Relaxed point defects in RbScTe2 (P63/mmc)

Each is one defect in a periodic cell, named by the atoms that it adds and removes. Nearby atoms may have rearranged, and its site needn't be the most stable one. Unless it was free, the lattice is the bulk crystal's, which may come from another functional.

One Te vacancy (Rb14Sc14Te27, charge +2), relaxed in r2SCAN+rVV10:
55
Lattice="8.5917 7.4406 0 -2.1479 11.1609 0 0 0 16.8012" pbc="T T T"
Sc 0.052 7.384 0.023
Sc 4.327 7.507 0.022
Sc 2.069 11.15 0.03
Sc 4.297 14.874 0.057
Te 2.174 6.156 1.622
Te 6.5 6.231 1.612
Te -0.056 9.918 1.627
Te 4.313 9.959 1.616
Te 6.444 13.569 1.609
Te 2.095 13.672 1.617
Rb 0.008 4.984 4.284
Rb 4.335 4.97 4.278
Rb 2.148 8.681 4.254
Rb 6.419 8.673 4.283
Rb 0.016 12.387 4.286
Rb 4.273 12.424 4.279
Rb 6.431 16.083 4.278
Te -0.002 2.48 6.768
Te 2.158 6.204 6.794
Te 6.445 6.198 6.81
Te -0.002 9.911 6.794
Te 4.287 9.927 6.796
Te 2.151 13.641 6.808
Te 6.44 13.64 6.81
Sc 2.163 3.724 8.392
Sc 0.013 7.435 8.404
Sc 4.299 7.452 8.406
Sc -2.146 11.151 8.395
Sc 2.14 11.154 8.408
Sc 6.438 11.166 8.396
Sc 4.299 14.88 8.423
Te 0.021 4.943 9.986
Te 4.301 4.981 10.014
Te 2.154 8.678 10.016
Te 6.459 8.697 9.991
Te -0.016 12.402 9.989
Te 4.285 12.389 10.017
Te 6.47 16.11 10.013
Rb 0.002 2.484 12.546
Rb 6.515 6.257 12.509
Rb 6.469 13.557 12.511
Rb 2.069 13.664 12.509
Rb 2.106 6.202 12.563
Rb 4.322 9.875 12.563
Rb 0.031 9.965 12.56
Te 4.443 5.051 15.12
Te 4.148 12.466 15.122
Te 6.46 15.954 15.124
Te 2.151 8.681 15.228
Te 0.006 4.861 15.328
Te 6.533 8.727 15.321
Te -0.083 12.452 15.32
Sc 2.43 3.891 16.633
Sc 6.162 11.308 16.635
Sc 6.455 18.279 16.633

One Te vacancy (Rb14Sc14Te27, charge +1, atomic moments summing to 0.4 μB), loosely relaxed in r2SCAN+rVV10:
55
Lattice="8.5917 7.4406 0 -2.1479 11.1609 0 0 0 16.8012" pbc="T T T"
Sc 0.027 7.418 0.013
Sc 4.306 7.47 0.016
Sc 2.109 11.161 0.024
Sc 4.293 14.873 0.032
Te 2.145 6.182 1.633
Te 6.472 6.219 1.62
Te -0.029 9.928 1.636
Te 4.304 9.928 1.629
Te 6.446 13.608 1.612
Te 2.122 13.666 1.628
Rb 0.003 4.895 4.198
Rb 4.325 4.982 4.246
Rb 2.144 8.679 4.236
Rb 6.5 8.713 4.2
Rb -0.059 12.434 4.2
Rb 4.278 12.416 4.248
Rb 6.438 16.085 4.25
Te -0.003 2.481 6.8
Te 2.14 6.197 6.783
Te 6.449 6.206 6.797
Te -0.001 9.928 6.785
Te 4.299 9.916 6.787
Te 2.141 13.64 6.792
Te 6.447 13.632 6.8
Sc 2.161 3.726 8.396
Sc 0.007 7.442 8.394
Sc 4.295 7.44 8.393
Sc -2.144 11.15 8.398
Sc 2.149 11.157 8.394
Sc 6.435 11.163 8.401
Sc 4.298 14.878 8.405
Te 0.013 4.957 9.993
Te 4.31 4.971 10.01
Te 2.155 8.679 10.003
Te 6.45 8.684 9.994
Te 0 12.4 9.993
Te 4.286 12.398 10.017
Te 6.459 16.107 10.011
Rb 0.004 2.481 12.568
Rb 2.116 6.207 12.589
Rb 6.493 6.228 12.552
Rb 0.037 9.947 12.577
Rb 4.315 9.888 12.578
Rb 6.456 13.583 12.563
Rb 2.11 13.658 12.557
Te 4.363 4.999 15.165
Te 2.151 8.686 15.212
Te 4.24 12.428 15.175
Te 6.455 16.049 15.164
Te 0.001 4.896 15.266
Te 6.503 8.701 15.275
Te -0.049 12.431 15.259
Sc 2.289 3.812 16.717
Sc 6.313 11.223 16.728
Sc 6.457 18.431 16.719

One Rb vacancy (Rb13Sc14Te28, charge -1), relaxed in r2SCAN+rVV10:
55
Lattice="8.5917 7.4406 0 -2.1479 11.1609 0 0 0 16.8012" pbc="T T T"
Sc 2.148 3.717 0
Sc -2.145 11.16 0
Te -0.002 2.478 1.635
Te 2.161 6.206 1.613
Te 6.441 6.192 1.617
Te -0.003 9.901 1.613
Te 4.278 9.929 1.611
Te 2.151 13.637 1.615
Te 6.437 13.638 1.614
Rb 0.001 4.975 4.194
Rb 4.296 4.953 4.194
Rb 2.149 8.682 4.194
Rb 6.428 8.675 4.195
Rb 0.007 12.392 4.194
Rb 4.298 12.4 4.194
Rb 6.439 16.12 4.194
Te -0.003 2.48 6.754
Te 2.162 6.209 6.775
Te 6.441 6.194 6.773
Te -0.004 9.902 6.777
Te 4.277 9.933 6.78
Te 2.15 13.641 6.773
Te 6.435 13.644 6.776
Sc 0.003 0.003 8.391
Sc 2.145 3.721 8.391
Sc 0.011 7.408 8.409
Sc 4.32 7.466 8.409
Sc 2.113 11.169 8.412
Sc 6.447 11.156 8.393
Sc 4.295 14.881 8.401
Te 0.007 4.918 9.989
Te 4.311 4.977 10.012
Te 2.151 8.678 10.036
Te 6.487 8.699 9.991
Te -0.037 12.423 9.991
Te 4.283 12.403 10.013
Te 6.455 16.102 10.009
Rb 2.092 6.104 12.594
Rb 6.515 6.283 12.597
Rb 4.412 9.912 12.596
Rb -0.047 10.019 12.597
Rb 6.494 13.538 12.596
Rb 2.039 13.649 12.596
Te 0.007 4.912 15.205
Te 4.315 4.972 15.181
Te 2.153 8.675 15.156
Te 6.488 8.695 15.201
Te -0.035 12.42 15.205
Te 4.282 12.401 15.18
Te 6.455 16.102 15.179
Sc 0.011 7.405 16.782
Sc 4.322 7.462 16.783
Sc 2.114 11.164 16.781
Sc 6.446 11.151 16.798
Sc 4.299 14.878 16.793

One Sc vacancy (Rb14Sc13Te28, charge -3), relaxed in r2SCAN+rVV10:
55
Lattice="8.5917 7.4406 0 -2.1479 11.1609 0 0 0 16.8012" pbc="T T T"
Sc 2.107 3.64 0.009
Sc 4.388 7.436 0.006
Sc -0.042 7.509 -0.001
Te 2.143 6.199 1.553
Te 0.085 9.866 1.648
Te 4.315 9.934 1.605
Te 2.154 13.618 1.6
Te 6.424 13.644 1.603
Te 0.01 2.557 1.652
Te 6.354 6.148 1.657
Rb 4.208 4.914 4.113
Rb 0.003 5.041 4.11
Rb 2.227 8.629 4.11
Rb 6.482 8.663 4.066
Rb -0.022 12.367 4.065
Rb 4.298 12.402 4.11
Rb 6.441 16.16 4.062
Te 0.007 2.481 6.781
Te 2.144 6.199 6.812
Te 6.437 6.202 6.781
Te 0 9.912 6.784
Te 4.307 9.918 6.787
Te 2.14 13.63 6.79
Te 6.438 13.651 6.786
Sc 2.152 3.71 8.404
Sc -0.007 7.441 8.404
Sc 4.305 7.444 8.403
Sc -2.145 11.16 8.398
Sc 2.145 11.154 8.394
Sc 6.457 11.156 8.391
Sc 4.298 14.889 8.393
Te 0.011 4.946 10.01
Te 4.309 4.968 10.008
Te 2.142 8.679 10.009
Te 6.45 8.686 10.013
Te 0.013 12.397 10.016
Te 4.305 12.399 9.983
Te 6.444 16.117 10.014
Rb 0.011 2.436 12.734
Rb 2.153 6.194 12.686
Rb 6.475 6.227 12.73
Rb -0.03 9.933 12.73
Rb 4.225 9.965 12.684
Rb 6.448 13.554 12.684
Rb 2.245 13.683 12.682
Te 6.367 8.729 15.148
Te 0.1 12.446 15.138
Te 6.442 16.037 15.142
Te 0.027 4.949 15.195
Te 4.298 4.977 15.194
Te 2.138 8.663 15.191
Te 4.309 12.395 15.24
Sc 6.493 11.086 16.797
Sc 2.065 11.159 16.79
Sc 4.345 14.953 16.786

One Sc vacancy (Rb14Sc13Te28, charge -2, atomic moments summing to 0.6 μB), relaxed in r2SCAN+rVV10:
55
Lattice="8.5917 7.4406 0 -2.1479 11.1609 0 0 0 16.8012" pbc="T T T"
Sc -0.025 7.511 0.011
Sc 2.072 11.151 0.007
Sc 4.339 14.947 0.001
Te 0.004 2.562 1.638
Te 2.127 6.186 1.568
Te 6.357 6.167 1.648
Te 0.045 9.897 1.628
Te 4.302 9.935 1.606
Te 2.148 13.639 1.61
Te 6.434 13.639 1.612
Rb 2.195 8.646 4.141
Rb 6.477 8.672 4.106
Rb -0.032 12.379 4.107
Rb 4.29 12.405 4.147
Rb 6.437 16.165 4.099
Rb 4.218 4.932 4.159
Rb -0.004 5.028 4.164
Te 0.007 2.478 6.784
Te 2.144 6.203 6.816
Te 6.439 6.203 6.784
Te -0.003 9.913 6.783
Te 4.306 9.917 6.786
Te 2.139 13.629 6.793
Te 6.437 13.651 6.789
Sc 2.153 3.71 8.405
Sc -0.007 7.442 8.404
Sc 4.307 7.446 8.403
Sc -2.143 11.158 8.399
Sc 2.143 11.15 8.394
Sc 6.457 11.154 8.391
Sc 4.298 14.888 8.392
Te 0.013 4.945 10.007
Te 4.313 4.968 10.004
Te 2.144 8.679 10.009
Te 6.455 8.682 10.012
Te 0.013 12.394 10.014
Te 4.306 12.393 9.978
Te 6.445 16.117 10.012
Rb 2.16 6.191 12.649
Rb 6.456 13.569 12.632
Rb 2.233 13.664 12.636
Rb 0.015 2.431 12.695
Rb 6.483 6.218 12.688
Rb -0.026 9.924 12.689
Rb 4.256 9.95 12.654
Te 0.094 12.429 15.147
Te 0.017 4.956 15.183
Te 4.304 4.957 15.185
Te 2.15 8.661 15.189
Te 6.407 8.698 15.167
Te 4.324 12.409 15.228
Te 6.447 16.035 15.157
Sc 2.113 3.649 16.795
Sc 4.379 7.445 16.79
Sc 6.477 11.084 16.783

One interstitial Te atom (Rb14Sc14Te29, charge -2), relaxed in r2SCAN+rVV10:
57
Lattice="8.5917 7.4406 0 -2.1479 11.1609 0 0 0 16.8012" pbc="T T T"
Sc 0 0.006 0.517
Te 0.015 2.814 1.48
Te 6.151 6.03 1.483
Te 2.14 6.201 1.55
Te 0.297 9.77 1.488
Te 4.295 9.951 1.485
Te 2.179 13.643 1.47
Te 6.431 13.627 1.473
Te 8.57 7.449 3.405
Rb 4.299 12.407 4.112
Rb 4.291 4.947 4.167
Rb -0.011 4.957 4.175
Rb 2.144 8.681 4.174
Rb 5.94 8.866 4.303
Rb 0.442 12.66 4.268
Rb 6.506 15.606 4.278
Te -0.017 2.491 6.799
Te 2.141 6.195 6.783
Te 6.433 6.174 6.804
Te 0.012 9.922 6.801
Te 4.198 9.985 6.925
Te 6.433 13.54 6.913
Te 2.235 13.684 6.918
Sc 0 -0.001 8.349
Sc 2.12 3.718 8.42
Sc 4.304 7.412 8.421
Sc 0.016 7.457 8.423
Sc 6.452 11.119 8.493
Sc 2.1 11.175 8.496
Sc 4.328 14.906 8.496
Te 6.465 8.629 10.027
Te -0.05 12.415 10.031
Te 6.483 16.162 10.029
Te 0.008 4.969 10.059
Te 4.285 4.957 10.058
Te 2.157 8.673 10.056
Te 4.297 12.403 10.109
Rb -0.02 2.461 12.638
Rb 2.149 6.205 12.568
Rb 6.481 6.195 12.636
Rb -0.004 9.95 12.636
Rb 4.393 9.866 12.622
Rb 2.059 13.592 12.626
Rb 6.457 13.767 12.633
Te 0.015 5 15.03
Te 4.268 4.961 15.023
Te 2.189 8.669 15.02
Te 4.313 12.403 15.038
Te 6.524 8.631 15.23
Te -0.076 12.365 15.224
Te 6.458 16.223 15.238
Sc 2.147 3.75 16.668
Sc 4.279 7.426 16.694
Sc 0.039 7.451 16.68
Sc 2.164 11.154 16.659
Sc 6.463 11.174 16.671
Sc 4.282 14.882 16.654

One interstitial Te atom (Rb14Sc14Te29, charge -1, atomic moments summing to 0.6 μB), relaxed in r2SCAN+rVV10:
57
Lattice="8.5917 7.4406 0 -2.1479 11.1609 0 0 0 16.8012" pbc="T T T"
Sc -0.011 0.121 0.362
Te 0.007 2.897 1.169
Te 0.106 9.817 1.535
Te 2.173 13.65 1.492
Te 6.451 13.68 1.535
Te 6.315 6.081 1.555
Te 2.178 6.196 1.561
Te 4.259 9.986 1.564
Te -0.01 1.111 3.458
Rb -0.005 4.697 4.18
Rb 4.199 4.737 4.196
Rb 1.97 8.512 4.209
Rb 0.997 11.906 4.25
Rb 4.497 12.428 4.177
Rb 6.435 16.206 4.168
Rb 5.432 8.145 4.25
Te 2.153 6.147 6.802
Te 4.22 9.965 6.846
Te 6.481 13.641 6.809
Te 0.006 2.453 6.905
Te 6.434 6.124 6.859
Te -0.013 9.876 6.877
Te 2.194 13.646 6.919
Sc 0.016 7.405 8.44
Sc 4.291 7.41 8.43
Sc 8.576 7.438 8.417
Sc 6.473 11.149 8.419
Sc 2.12 3.686 8.463
Sc 2.131 11.152 8.495
Sc 4.338 14.854 8.489
Te 2.162 8.652 10.045
Te 6.424 8.667 10.016
Te 6.482 16.113 10.045
Te -0.004 4.955 10.069
Te 4.313 4.961 10.052
Te -0.021 12.371 10.071
Te 4.319 12.374 10.076
Rb -0.031 2.459 12.628
Rb 2.173 6.205 12.574
Rb 6.527 6.239 12.587
Rb 0.023 9.897 12.632
Rb 4.331 9.883 12.609
Rb 2.079 13.649 12.575
Rb 6.427 13.722 12.623
Te 4.382 5.036 15.045
Te 4.219 12.445 15.041
Te 0.011 5.01 15.07
Te 2.183 8.677 15.118
Te 6.463 8.675 15.212
Te -0.034 12.381 15.186
Te 6.459 16.229 15.23
Sc 2.312 3.801 16.599
Sc 6.291 11.252 16.626
Sc 0.015 7.435 16.702
Sc 2.117 11.157 16.709
Sc 4.331 14.896 16.697
Sc 4.303 7.468 16.758

One interstitial Rb atom (Rb15Sc14Te28, charge +1), relaxed in r2SCAN+rVV10:
57
Lattice="8.5917 7.4406 0 -2.1479 11.1609 0 0 0 16.8012" pbc="T T T"
Te 4.207 9.961 1.51
Te 6.446 13.544 1.514
Te 2.229 13.695 1.512
Te -0.01 2.472 1.628
Te 2.148 6.2 1.615
Te 6.456 6.202 1.629
Te -0.007 9.934 1.628
Rb 0.001 0 4.178
Rb 0.022 4.925 4.18
Rb 4.322 5.003 4.18
Rb 2.101 8.676 4.18
Rb 5.937 8.958 4.186
Rb 4.293 12.403 4.18
Rb 0.48 12.726 4.184
Rb 6.472 15.544 4.184
Te -0.011 2.468 6.736
Te 6.459 6.202 6.734
Te -0.009 9.937 6.734
Te 2.145 6.2 6.755
Te 4.203 9.965 6.859
Te 6.444 13.545 6.857
Te 2.229 13.693 6.861
Sc 0.001 0.001 8.392
Sc 2.154 3.737 8.387
Sc 0.011 7.431 8.387
Sc 4.283 7.436 8.385
Sc 6.433 11.117 8.443
Sc 2.113 11.191 8.447
Sc 4.34 14.899 8.444
Te 0.018 4.949 9.991
Te 4.304 4.977 9.995
Te 6.441 8.644 10.001
Te 2.138 8.672 9.994
Te -0.028 12.427 10.001
Te 4.301 12.403 10.04
Te 6.485 16.134 10.002
Rb -0.032 2.487 12.584
Rb 2.149 6.197 12.585
Rb 6.465 6.168 12.584
Rb 0.027 9.946 12.583
Rb 4.298 9.889 12.584
Rb 2.132 13.661 12.584
Rb 6.476 13.653 12.583
Te 4.301 12.402 15.124
Te 0.018 4.949 15.176
Te 4.305 4.977 15.172
Te 6.442 8.642 15.17
Te 2.139 8.673 15.176
Te -0.027 12.426 15.169
Te 6.488 16.135 15.17
Sc 6.433 11.119 16.722
Sc 2.118 11.192 16.722
Sc 4.34 14.896 16.722
Sc 0.001 0.002 16.779
Sc 2.156 3.737 16.784
Sc 0.014 7.428 16.786
Sc 4.283 7.434 16.786

One interstitial Sc atom (Rb14Sc15Te28, charge +3), relaxed in r2SCAN+rVV10:
57
Lattice="8.5917 7.4406 0 -2.1479 11.1609 0 0 0 16.8012" pbc="T T T"
Sc 0.002 12.395 1.235
Te -0.144 2.541 1.597
Te 6.381 6.172 1.617
Te 2.146 6.262 1.626
Te 0.009 9.758 1.612
Te 4.349 9.902 1.621
Te 6.439 13.644 1.573
Te 2.282 13.72 1.613
Rb -0.013 4.992 4.324
Rb 4.282 4.976 4.346
Rb 2.172 8.688 4.347
Rb 6.435 8.658 4.347
Rb 4.33 12.394 4.331
Rb 6.416 16.098 4.326
Rb 0 12.401 4.607
Te -0.034 2.505 6.844
Te 2.144 6.197 6.816
Te 6.446 6.198 6.821
Te -0.008 9.882 6.843
Te 4.294 9.925 6.821
Te 6.442 13.642 6.83
Te 2.184 13.654 6.844
Sc 2.157 3.728 8.415
Sc 0.004 7.412 8.426
Sc 4.298 7.44 8.407
Sc 8.584 7.443 8.416
Sc 2.152 11.151 8.418
Sc 6.42 11.173 8.43
Sc 4.321 14.895 8.43
Te 0.007 4.939 10.009
Te 4.308 4.965 9.996
Te 2.151 8.671 9.995
Te 6.442 8.683 9.999
Te 0.004 12.403 9.993
Te 4.283 12.409 10.015
Te 6.467 16.132 10.009
Rb 6.454 13.642 12.443
Rb 0.008 2.443 12.483
Rb 2.159 6.186 12.463
Rb 6.458 6.207 12.463
Rb 0.033 9.946 12.481
Rb 4.279 9.917 12.463
Rb 2.113 13.659 12.482
Te -0.038 4.933 15.111
Te 4.363 4.987 15.135
Te 2.13 8.611 15.13
Te 6.39 8.722 15.124
Te 4.301 12.459 15.092
Te 6.497 16.096 15.111
Te 0.003 12.405 15.33
Sc 8.263 7.283 16.647
Sc 2.454 10.953 16.637
Sc 2.176 4.081 16.658
Sc -0.015 7.325 16.724
Sc 6.346 11.234 16.723
Sc 4.399 14.921 16.717
Sc 4.3 7.446 16.764

One interstitial Sc atom (Rb14Sc15Te28, charge +2, atomic moments summing to 0.8 μB), relaxed in r2SCAN+rVV10:
57
Lattice="8.5917 7.4406 0 -2.1479 11.1609 0 0 0 16.8012" pbc="T T T"
Sc 0.076 12.344 1.227
Te -0.092 2.524 1.602
Te 6.388 6.181 1.605
Te 2.139 6.254 1.621
Te 4.338 9.912 1.615
Te 6.447 13.627 1.564
Te -0.073 9.706 1.665
Te 2.298 13.78 1.651
Rb -0.014 4.996 4.281
Rb 4.279 5.005 4.314
Rb 2.174 8.69 4.294
Rb 6.43 8.659 4.293
Rb 4.337 12.387 4.286
Rb 6.377 16.074 4.295
Rb -0.008 12.401 4.538
Te -0.031 2.503 6.827
Te 2.141 6.2 6.807
Te 6.442 6.203 6.814
Te -0.014 9.881 6.821
Te 4.292 9.924 6.809
Te 6.44 13.636 6.823
Te 2.182 13.652 6.824
Sc 2.159 3.727 8.409
Sc 0.003 7.414 8.421
Sc 4.295 7.442 8.406
Sc 8.583 7.444 8.412
Sc 2.149 11.149 8.411
Sc 6.421 11.168 8.425
Sc 4.318 14.893 8.425
Te 0.011 4.938 10.012
Te 4.309 4.963 10.005
Te 2.148 8.671 10.004
Te 6.439 8.682 10.008
Te 0.003 12.402 9.999
Te 4.283 12.406 10.019
Te 6.467 16.132 10.015
Rb 0.004 2.443 12.526
Rb 2.161 6.187 12.507
Rb 6.461 6.201 12.503
Rb 4.277 9.919 12.513
Rb 0.038 9.952 12.534
Rb 6.465 13.641 12.483
Rb 2.117 13.651 12.534
Te -0.023 4.935 15.119
Te 4.367 4.992 15.144
Te 2.137 8.608 15.137
Te 6.387 8.706 15.132
Te 4.339 12.46 15.094
Te 6.489 16.094 15.109
Te -0.014 12.415 15.283
Sc 2.359 11.041 16.648
Sc 2.182 4.052 16.663
Sc 8.317 7.298 16.664
Sc -0.004 7.355 16.719
Sc 6.352 11.204 16.728
Sc 4.387 14.904 16.722
Sc 4.29 7.474 16.773

Te in place of one Rb atom (Rb13Sc14Te29, charge +1), relaxed in r2SCAN+rVV10:
56
Lattice="8.5917 7.4406 0 -2.1479 11.1609 0 0 0 16.8012" pbc="T T T"
Sc 2.118 3.71 0.032
Sc 4.138 7.339 0.015
Sc -0.021 7.45 -0.001
Te 6.419 6.272 1.518
Te 4.359 9.883 1.458
Te -0.038 2.469 1.592
Te 0.04 9.936 1.607
Te 2.148 13.617 1.597
Te 6.418 13.689 1.648
Te 2.115 6.201 1.662
Rb 4.352 4.941 4.2
Rb -0.034 4.951 4.2
Rb 2.218 8.747 4.199
Rb 6.416 8.689 4.199
Rb 4.281 12.315 4.2
Rb -0.026 12.442 4.2
Rb 6.419 16.21 4.2
Te 2.115 6.2 6.74
Te -0.038 2.469 6.809
Te 0.04 9.936 6.793
Te 2.149 13.618 6.804
Te 6.418 13.689 6.753
Te 6.42 6.271 6.883
Te 4.36 9.884 6.944
Sc 2.118 3.709 8.369
Sc 4.138 7.339 8.386
Sc -0.02 7.451 8.402
Sc -2.067 11.141 8.415
Sc 6.493 11.308 8.419
Sc 4.282 14.897 8.403
Sc 2.168 11.16 8.454
Te 4.268 4.947 9.998
Te 0.037 4.977 9.972
Te 2.14 8.664 10.04
Te 4.295 12.44 10.034
Te -0.036 12.45 10.046
Te 6.449 16.112 10.006
Te 6.621 8.799 10.179
Rb 6.4 6.022 12.601
Rb 2.089 6.079 12.602
Te 8.252 9.049 12.601
Rb -0.056 9.946 12.601
Rb 4.28 9.957 12.601
Rb 6.545 13.507 12.601
Rb 2.057 13.654 12.601
Te 6.621 8.799 15.024
Te 4.267 4.947 15.205
Te 0.037 4.976 15.23
Te 2.14 8.663 15.162
Te 4.295 12.44 15.168
Te -0.036 12.45 15.158
Te 6.448 16.112 15.195
Sc 2.168 11.159 16.748
Sc -2.067 11.141 16.787
Sc 6.493 11.308 16.783
Sc 4.281 14.897 16.799

Te in place of one Rb atom (Rb13Sc14Te29, charge -1), loosely relaxed in r2SCAN+rVV10:
56
Lattice="8.5917 7.4406 0 -2.1479 11.1609 0 0 0 16.8012" pbc="T T T"
Sc 4.295 7.356 0.005
Sc 2.157 11.106 0.005
Sc 2.249 3.577 0.113
Sc 6.351 11.012 0.092
Sc 6.435 18.559 0.064
Te 2.117 6.142 1.599
Te 6.431 6.114 1.641
Te 0.01 9.858 1.649
Te 6.488 13.591 1.579
Te -0.007 2.395 1.717
Te 4.241 9.825 1.674
Te 2.228 13.559 1.673
Rb 4.263 4.947 4.182
Rb -0.003 4.961 4.208
Rb 2.121 8.624 4.209
Rb 6.404 8.618 4.215
Rb 0.03 12.363 4.212
Rb 4.37 12.362 4.199
Rb 6.432 16.08 4.185
Te -0.021 2.473 6.695
Te 2.178 6.222 6.738
Te 6.423 6.18 6.74
Te -0.01 9.918 6.718
Te 4.258 9.925 6.742
Te 2.169 13.649 6.724
Te 6.423 13.67 6.742
Sc 2.144 3.729 8.314
Sc 8.581 7.45 8.324
Sc 0.021 7.461 8.347
Sc 6.421 11.176 8.329
Sc 4.315 7.471 8.385
Sc 2.108 11.187 8.366
Sc 4.292 14.89 8.38
Te 0.003 4.979 9.784
Te 6.49 8.705 9.922
Te -0.054 12.425 9.902
Te 4.302 4.977 9.979
Te 2.16 8.728 10.008
Te 4.256 12.421 9.987
Te 6.463 16.141 9.966
Rb 2.142 6.232 12.543
Rb 6.42 13.662 12.546
Rb 6.512 6.298 12.566
Rb 4.604 9.973 12.579
Rb -0.043 10.075 12.564
Rb 1.828 13.675 12.581
Te 0.016 3.539 12.899
Te 2.172 8.657 15.144
Te 4.308 4.895 15.198
Te 4.293 12.349 15.194
Te 6.47 16.084 15.175
Te 6.454 8.594 15.291
Te 0.002 12.329 15.314
Te 0.018 4.728 15.398
Sc 0.024 7.502 16.794
Sc 4.329 14.826 16.79

Te in place of one Rb atom (Rb13Sc14Te29, charge -3), relaxed in r2SCAN+rVV10:
56
Lattice="8.5917 7.4406 0 -2.1479 11.1609 0 0 0 16.8012" pbc="T T T"
Sc 0.027 7.429 0.017
Sc 4.306 7.464 0.009
Sc 2.122 11.146 0.01
Sc 2.16 3.736 0.111
Sc -2.139 11.134 0.119
Sc 6.431 11.162 0.104
Te 2.179 6.226 1.676
Te 6.416 6.158 1.66
Te 0.014 9.88 1.686
Te 4.258 9.924 1.663
Te 2.187 13.63 1.656
Te 6.425 13.672 1.657
Te -0.005 2.478 1.761
Rb 4.281 4.926 4.194
Rb 0.005 5.04 4.194
Rb 6.366 8.643 4.194
Rb 2.159 8.68 4.194
Rb 0.06 12.361 4.194
Rb 4.316 12.394 4.193
Rb 6.428 16.139 4.194
Te -0.009 2.48 6.627
Te 2.176 6.229 6.713
Te 6.412 6.161 6.729
Te 0.013 9.884 6.702
Te 4.252 9.928 6.726
Te 2.186 13.634 6.733
Te 6.419 13.674 6.731
Sc 2.157 3.738 8.276
Sc -2.142 11.138 8.266
Sc 6.427 11.164 8.283
Sc 0.024 7.433 8.37
Sc 4.3 7.469 8.381
Sc 2.118 11.151 8.381
Sc 4.295 14.882 8.398
Te 0.005 4.938 9.781
Te 6.492 8.689 9.793
Te -0.041 12.417 9.788
Te 4.311 4.985 10.005
Te 4.272 12.402 10.005
Te 6.462 16.098 9.999
Te 2.152 8.681 10.073
Te 0 2.533 12.597
Rb 1.944 5.918 12.595
Rb 6.619 6.479 12.594
Rb 4.681 9.895 12.596
Rb -0.148 10.248 12.595
Rb 6.618 13.349 12.595
Rb 1.787 13.636 12.595
Te 2.155 8.676 15.117
Te 4.317 4.981 15.184
Te 4.274 12.399 15.185
Te 6.464 16.095 15.189
Te 0.009 4.933 15.407
Te 6.496 8.687 15.395
Te -0.034 12.413 15.402
Sc 4.298 14.878 16.793

Te in place of one Rb atom (Rb13Sc14Te29, charge -2, atomic moments summing to 0.6 μB), relaxed in r2SCAN+rVV10:
56
Lattice="8.5917 7.4406 0 -2.1479 11.1609 0 0 0 16.8012" pbc="T T T"
Sc 0.017 7.441 0.021
Sc 4.299 7.444 0.011
Sc 2.136 11.147 0.015
Sc 2.157 3.717 0.093
Sc 6.431 11.158 0.088
Sc 6.445 18.585 0.085
Te 6.423 6.159 1.642
Te 2.183 13.629 1.647
Te 6.418 13.667 1.643
Te -0.007 2.464 1.719
Te 2.168 6.216 1.658
Te 0.008 9.891 1.666
Te 4.264 9.911 1.653
Rb 4.288 4.927 4.194
Rb -0.01 4.994 4.194
Rb 6.4 8.634 4.193
Rb 2.148 8.671 4.194
Rb 0.042 12.381 4.194
Rb 4.322 12.391 4.194
Rb 6.423 16.129 4.194
Te -0.007 2.463 6.668
Te 2.168 6.215 6.73
Te 6.423 6.158 6.746
Te 0.007 9.89 6.721
Te 4.265 9.91 6.735
Te 2.183 13.629 6.741
Te 6.419 13.665 6.746
Sc 2.157 3.717 8.297
Sc 6.432 11.157 8.302
Sc 6.445 18.584 8.304
Sc 0.018 7.44 8.367
Sc 4.299 7.442 8.378
Sc 2.136 11.146 8.372
Sc 4.296 14.873 8.4
Te 0.005 4.935 9.796
Te 6.472 8.674 9.842
Te -0.018 12.394 9.83
Te 4.302 4.963 9.989
Te 2.155 8.681 10.033
Te 4.284 12.391 9.988
Te 6.462 16.106 9.985
Te 0.042 2.798 12.596
Rb 1.978 6.016 12.595
Rb 6.568 6.41 12.594
Rb 4.625 9.912 12.594
Rb -0.112 10.188 12.594
Rb 6.591 13.424 12.595
Rb 1.835 13.646 12.593
Te 4.301 4.964 15.205
Te 2.155 8.682 15.156
Te 4.286 12.393 15.201
Te 6.46 16.107 15.204
Te 6.472 8.676 15.347
Te 0.005 4.935 15.396
Te -0.018 12.394 15.358
Sc 4.295 14.873 16.791

Te in place of one Sc atom (Rb14Sc13Te29, charge +1), relaxed in r2SCAN+rVV10:
56
Lattice="8.5917 7.4406 0 -2.1479 11.1609 0 0 0 16.8012" pbc="T T T"
Sc 2.22 11.157 0.005
Sc 4.266 14.831 0.006
Te 0.005 2.533 1.588
Te 2.14 6.187 1.641
Te 6.397 6.183 1.588
Te 0.056 9.905 1.599
Te 4.305 9.91 1.61
Te 2.155 13.645 1.612
Te 6.45 13.639 1.616
Rb 6.45 8.684 4.231
Rb 0.006 12.412 4.233
Rb 4.297 12.398 4.232
Rb 6.443 16.121 4.229
Rb 4.294 4.948 4.259
Rb -0.013 4.969 4.263
Rb 2.168 8.679 4.257
Te 0.001 2.478 6.791
Te 2.148 6.2 6.793
Te 6.445 6.205 6.789
Te -0.004 9.922 6.787
Te 4.302 9.923 6.794
Te 2.149 13.636 6.794
Te 6.437 13.645 6.795
Sc 2.155 3.716 8.396
Sc -0.001 7.44 8.395
Sc 4.301 7.445 8.397
Sc -2.145 11.162 8.397
Sc 2.148 11.157 8.396
Sc 6.451 11.161 8.398
Sc 4.296 14.886 8.396
Te 0.014 4.955 9.997
Te 4.303 4.966 9.999
Te 2.148 8.679 9.999
Te 6.453 8.681 10.007
Te 0.006 12.398 10.004
Te 4.302 12.402 9.997
Te 6.449 16.124 10.001
Rb 4.285 9.924 12.536
Rb 6.464 13.633 12.528
Rb 2.159 13.653 12.533
Rb 0.008 2.482 12.564
Rb 2.155 6.204 12.561
Rb 6.448 6.191 12.56
Rb 0.002 9.918 12.561
Te 4.313 12.416 15.149
Te 0.003 4.963 15.177
Te 4.299 4.957 15.179
Te 2.149 8.693 15.181
Te 6.4 8.696 15.191
Te 0.055 12.42 15.205
Te 6.448 16.07 15.204
Sc 2.187 3.771 16.786
Sc 0.031 7.39 16.798
Sc 4.235 7.446 16.787
Te -2.143 11.161 16.797
Sc 6.423 11.213 16.795
